Relaxed structures from a DFT study of AlH2(N(CH3)3) adsorbed on Al/Ni-terminated NiAl(110)

They can include metastable forms and reference structures, such as a clean host or a free molecule. Learned potentials proposed many of the starting structures, and made any amorphous part.

A slab (Al33C3H11NNi32), relaxed in rev-vdW-DF2 with the first 32 atoms held:
80
Lattice="9.9787 0 0 -3.3262 9.408 0 0 0 25" pbc="T T F"
Ni 0 0 6
Al 2.495 0 6
Ni 4.989 0 6
Al 7.484 0 6
Al -0.832 2.352 6
Ni 1.663 2.352 6
Al 4.158 2.352 6
Ni 6.652 2.352 6
Ni -1.663 4.704 6
Al 0.832 4.704 6
Ni 3.326 4.704 6
Al 5.821 4.704 6
Al -2.495 7.056 6
Ni 0 7.056 6
Al 2.495 7.056 6
Ni 4.989 7.056 6
Al 0.832 1.176 8.037
Ni 3.326 1.176 8.037
Al 5.821 1.176 8.037
Ni 8.316 1.176 8.037
Ni 0 3.528 8.037
Al 2.495 3.528 8.037
Ni 4.989 3.528 8.037
Al 7.484 3.528 8.037
Al -0.832 5.88 8.037
Ni 1.663 5.88 8.037
Al 4.158 5.88 8.037
Ni 6.653 5.88 8.037
Ni -1.663 8.232 8.037
Al 0.832 8.232 8.037
Ni 3.326 8.232 8.037
Al 5.821 8.232 8.037
Ni 1.65 2.349 10.021
Ni 6.661 2.35 10.033
Ni -1.642 4.683 10.036
Al 5.828 4.702 10.043
Ni 4.992 7.059 10.029
Ni -3.321 9.402 10.036
Al -0.825 9.4 10.043
Ni 1.676 9.394 10.031
Al 7.495 0.005 10.057
Al -0.828 2.344 10.071
Al 4.17 2.342 10.052
Al 0.849 4.717 10.086
Ni 3.32 4.714 10.065
Ni 0.02 7.045 10.052
Al 2.489 7.034 10.108
Al -2.492 7.054 10.052
Ni 3.34 1.138 11.972
Ni 8.322 1.165 12.003
Ni 0.037 3.522 12.047
Ni 5.016 3.53 11.975
Ni 6.642 5.866 11.973
Ni -1.648 8.245 11.979
Ni 3.364 8.265 11.975
Al 2.535 3.457 12.061
Al -0.89 5.901 12.083
Al 4.194 5.885 12.138
Al 0.845 8.231 12.148
Al 0.841 1.17 12.156
Al 5.829 1.176 12.165
Al 7.504 3.522 12.172
Ni 1.688 5.838 12.242
Al 5.838 8.226 12.171
H 1.844 5.971 13.815
Al 0.672 4.598 14.092
H 2.904 2.266 14.684
H 3.694 3.837 14.979
H -0.457 5.194 15.079
C 3.017 3.086 15.408
H 0.658 1.864 15.457
N 1.695 3.698 15.69
C 0.778 2.652 16.213
H 3.452 2.688 16.341
H 2.557 5.525 16.325
H -0.201 3.102 16.423
C 1.875 4.758 16.716
H 0.905 5.219 16.936
H 1.194 2.215 17.137
H 2.304 4.321 17.633

A slab (Al33C3H11NNi32), relaxed in rev-vdW-DF2 with the first 32 atoms held:
80
Lattice="9.9787 0 0 -3.3262 9.408 0 0 0 25" pbc="T T F"
Ni 0 0 6
Al 2.495 0 6
Ni 4.989 0 6
Al 7.484 0 6
Al -0.832 2.352 6
Ni 1.663 2.352 6
Al 4.158 2.352 6
Ni 6.652 2.352 6
Ni -1.663 4.704 6
Al 0.832 4.704 6
Ni 3.326 4.704 6
Al 5.821 4.704 6
Al -2.495 7.056 6
Ni 0 7.056 6
Al 2.495 7.056 6
Ni 4.989 7.056 6
Al 0.832 1.176 8.037
Ni 3.326 1.176 8.037
Al 5.821 1.176 8.037
Ni 8.316 1.176 8.037
Ni 0 3.528 8.037
Al 2.495 3.528 8.037
Ni 4.989 3.528 8.037
Al 7.484 3.528 8.037
Al -0.832 5.88 8.037
Ni 1.663 5.88 8.037
Al 4.158 5.88 8.037
Ni 6.653 5.88 8.037
Ni -1.663 8.232 8.037
Al 0.832 8.232 8.037
Ni 3.326 8.232 8.037
Al 5.821 8.232 8.037
Ni 4.968 0.021 10.036
Al 7.477 0.002 10.043
Ni 1.676 2.355 10.021
Ni 6.644 2.353 10.033
Al 0.825 4.712 10.043
Ni 3.321 4.71 10.036
Ni 8.303 4.718 10.031
Ni 4.987 7.052 10.029
Al 4.154 2.36 10.072
Al 9.135 2.362 10.052
Al 5.811 4.699 10.057
Al -2.489 7.077 10.107
Ni -0.02 7.066 10.053
Al 2.492 7.058 10.052
Ni -3.319 9.398 10.065
Al -0.849 9.395 10.087
Ni 3.289 1.181 12.049
Ni 8.29 1.174 11.974
Ni 4.983 3.538 12.004
Ni -0.013 3.565 11.972
Ni 6.615 5.846 11.975
Ni 1.649 5.867 11.979
Ni 3.338 8.246 11.973
Al 0.791 1.246 12.062
Al -0.845 5.88 12.148
Al 0.891 8.21 12.082
Al 5.786 8.227 12.138
Al 5.801 1.181 12.172
Al 2.485 3.534 12.157
Al 7.476 3.527 12.165
Al 4.141 5.886 12.171
Ni -1.686 8.272 12.242
H -1.839 8.134 13.814
Al 2.654 0.103 14.092
H 0.403 2.413 14.691
H 9.605 0.833 14.976
H 0.46 8.921 15.079
C 0.295 1.589 15.41
H 2.643 2.831 15.471
N 1.622 0.987 15.693
C 2.528 2.039 16.224
H -0.146 1.978 16.344
H -2.551 8.557 16.317
H 3.511 1.596 16.434
C -1.877 9.329 16.713
H -0.904 8.876 16.935
H 2.106 2.468 17.148
H 1.014 0.35 17.632

A slab (Al33C3H11NNi32), relaxed in rev-vdW-DF2 with the first 32 atoms held:
80
Lattice="9.9787 0 0 -3.3262 9.408 0 0 0 25" pbc="T T F"
Ni 0 0 6
Al 2.495 0 6
Ni 4.989 0 6
Al 7.484 0 6
Al -0.832 2.352 6
Ni 1.663 2.352 6
Al 4.158 2.352 6
Ni 6.652 2.352 6
Ni -1.663 4.704 6
Al 0.832 4.704 6
Ni 3.326 4.704 6
Al 5.821 4.704 6
Al -2.495 7.056 6
Ni 0 7.056 6
Al 2.495 7.056 6
Ni 4.989 7.056 6
Al 0.832 1.176 8.037
Ni 3.326 1.176 8.037
Al 5.821 1.176 8.037
Ni 8.316 1.176 8.037
Ni 0 3.528 8.037
Al 2.495 3.528 8.037
Ni 4.989 3.528 8.037
Al 7.484 3.528 8.037
Al -0.832 5.88 8.037
Ni 1.663 5.88 8.037
Al 4.158 5.88 8.037
Ni 6.653 5.88 8.037
Ni -1.663 8.232 8.037
Al 0.832 8.232 8.037
Ni 3.326 8.232 8.037
Al 5.821 8.232 8.037
Ni 4.988 0.013 10.021
Ni 1.69 2.339 10.036
Ni 6.66 2.349 10.036
Al 0.836 4.698 10.043
Ni 3.331 4.696 10.033
Ni 8.313 4.7 10.029
Ni 5.007 7.049 10.031
Al 4.168 9.405 10.043
Al -0.829 2.35 10.052
Al 4.166 2.351 10.072
Al 5.82 4.692 10.057
Al 2.509 7.048 10.052
Al -2.476 7.069 10.108
Ni -0.012 7.059 10.065
Ni -3.31 9.392 10.052
Al -0.838 9.387 10.087
Ni 3.344 1.143 12.048
Ni 8.308 1.158 11.979
Ni 0.01 3.543 11.973
Ni 5.002 3.526 12.003
Ni 6.634 5.833 11.975
Ni 1.67 5.855 11.974
Ni 3.366 8.232 11.972
Al 0.792 1.224 12.083
Al -0.824 5.845 12.138
Al 0.912 8.217 12.061
Al 5.826 8.219 12.148
Al 5.83 1.169 12.156
Al 2.507 3.511 12.171
Al 7.496 3.514 12.171
Al 4.161 5.872 12.165
Ni -1.616 8.223 12.243
H -1.689 8.031 13.816
Al 2.54 0.187 14.093
H 2.146 8.249 14.684
H 0.918 6.991 14.987
H 1.603 1.056 15.079
H 5.124 1.097 15.449
C 1.41 7.878 15.41
N 0.401 8.929 15.692
C 4.418 0.732 16.208
H -1.045 7.523 16.336
H 1.93 7.6 16.344
H 3.675 1.513 16.415
C -0.54 8.418 16.723
H -1.289 9.187 16.943
H 4.968 0.485 17.133
H 0.017 8.158 17.639
